Relaxed crystal structures

RbZn2(SeO3)2(OH) (P-1), relaxed in r2SCAN:
{"group": "P-1", "cell": {"a": 4.903, "b": 7.375, "c": 11.816, "alpha": 89.75, "beta": 102.05, "gamma": 108.92}, "sites": [["Rb", "2i", 0.035, 0.3728, 0.2097], ["Zn", "2i", 0.3006, 0.0066, 0.1436], ["Zn", "2i", 0.4204, 0.7045, 0.5753], ["H", "2i", 0.4071, 0.9712, 0.3479], ["Se", "2i", 0.1428, 0.2559, 0.5966], ["Se", "2i", 0.3704, 0.262, 0.9258], ["O", "2i", 0.1338, 0.039, 0.8771], ["O", "2i", 0.1973, 0.2956, 0.4603], ["O", "2i", 0.2221, 0.762, 0.4256], ["O", "2i", 0.3149, 0.4795, 0.6655], ["O", "2i", 0.3094, 0.7532, 0.1021], ["O", "2i", 0.426, 0.2506, 0.0728], ["O", "2i", 0.4706, 0.0868, 0.3067]]}

RbAl(SeO4)2 (P-3), relaxed in r2SCAN:
{"group": "P-3", "cell": {"a": 4.912, "c": 8.549}, "sites": [["Rb", "1b", 0, 0, 0.5], ["Al", "1a", 0, 0, 0], ["Se", "2d", "1/3", "2/3", 0.1933], ["O", "2d", "1/3", "2/3", 0.3823], ["O", "6g", 0.2874, 0.3277, 0.1316]]}

RbAlMo2O8 (P-3), relaxed in r2SCAN:
{"group": "P-3", "cell": {"a": 5.506, "c": 7.539}, "sites": [["Rb", "1b", 0, 0, 0.5], ["Al", "1a", 0, 0, 0], ["Mo", "2d", "1/3", "2/3", 0.2192], ["O", "2d", "1/3", "2/3", 0.4477], ["O", "6g", 0.2043, 0.3158, 0.1472]]}

RbTaWO6 (Ima2), relaxed in r2SCAN:
{"group": "Ima2", "cell": {"a": 7.336, "b": 10.177, "c": 7.534}, "sites": [["Rb", "4b", 0.25, 0.6384, 0.01], ["Ta", "4a", 0, 0, -0.0599], ["W", "4b", 0.25, 0.2414, 0.2201], ["O", "4b", 0.25, 0.9326, -0.0715], ["O", "4b", 0.25, 0.3206, -0.0605], ["O", "8c", 0.4309, 0.1285, 0.1211], ["O", "8c", 0.4308, 0.1294, 0.7509]]}

RbBeVO4 (F-43m), relaxed in r2SCAN:
{"group": "F-43m", "cell": {"a": 7.657}, "sites": [["Rb", "4b", 0.5, 0.5, 0.5], ["V", "4a", 0, 0, 0], ["Be", "4c", 0.25, 0.25, 0.25], ["O", "16e", 0.1283, 0.1283, 0.1283]]}

RbAl(SeO3)2 (R-3m), relaxed in r2SCAN:
{"group": "R-3m", "cell": {"a": 5.33, "c": 18.561}, "sites": [["Rb", "3b", 0, 0, 0.5], ["Al", "3a", 0, 0, 0], ["Se", "6c", 0, 0, 0.3113], ["O", "18h", 0.8325, 0.1675, 0.0627]]}

RbTa(BO3)2 (R-3m), relaxed in r2SCAN:
{"group": "R-3m", "cell": {"a": 5.14, "c": 17.256}, "sites": [["Rb", "3b", 0, 0, 0.5], ["Ta", "3a", 0, 0, 0], ["B", "6c", 0, 0, 0.2678], ["O", "18h", 0.8203, 0.1797, 0.0666]]}

RbSb(BO3)2 (R-3), relaxed in r2SCAN:
{"group": "R-3", "cell": {"a": 4.904, "c": 19.372}, "sites": [["Rb", "3b", 0, 0, 0.5], ["Sb", "3a", 0, 0, 0], ["B", "6c", 0, 0, 0.2778], ["O", "18f", 0.9138, 0.2763, 0.0592]]}

RbBeBO3 (P-6), relaxed in r2SCAN:
{"group": "P-6", "cell": {"a": 4.877, "c": 4.04}, "sites": [["Rb", "1b", 0, 0, 0.5], ["B", "1c", "1/3", "2/3", 0], ["Be", "1e", "2/3", "1/3", 0], ["O", "3j", 0.5627, 0.5818, 0]]}

RbAlMo2O8 (P-3m1), relaxed in r2SCAN:
{"group": "P-3m1", "cell": {"a": 5.566, "c": 7.467}, "sites": [["Rb", "1b", 0, 0, 0.5], ["Al", "1a", 0, 0, 0], ["Mo", "2d", "1/3", "2/3", 0.2225], ["O", "2d", "1/3", "2/3", 0.4532], ["O", "6i", 0.1581, 0.3162, 0.1489]]}

RbAlMo2O8 (P-3m1), relaxed in PBE0:
{"group": "P-3m1", "cell": {"a": 5.557, "c": 7.722}, "sites": [["Rb", "1a", 0, 0, 0], ["Al", "1b", 0, 0, 0.5], ["Mo", "2d", "1/3", "2/3", 0.2858], ["O", "2d", "1/3", "2/3", 0.0647], ["O", "6i", 0.1589, 0.8411, 0.3562]]}

RbScMo2O8 (P-3m1), relaxed in r2SCAN:
{"group": "P-3m1", "cell": {"a": 5.813, "c": 7.552}, "sites": [["Rb", "1b", 0, 0, 0.5], ["Sc", "1a", 0, 0, 0], ["Mo", "2d", "1/3", "2/3", 0.2408], ["O", "2d", "1/3", "2/3", 0.4687], ["O", "6i", 0.1657, 0.3314, 0.1663]]}

RbBeVO4 (F-43m), relaxed in PBE0:
{"group": "F-43m", "cell": {"a": 7.641}, "sites": [["Rb", "4b", 0.5, 0.5, 0.5], ["V", "4a", 0, 0, 0], ["Be", "4c", 0.25, 0.25, 0.25], ["O", "16e", 0.1277, 0.1277, 0.1277]]}
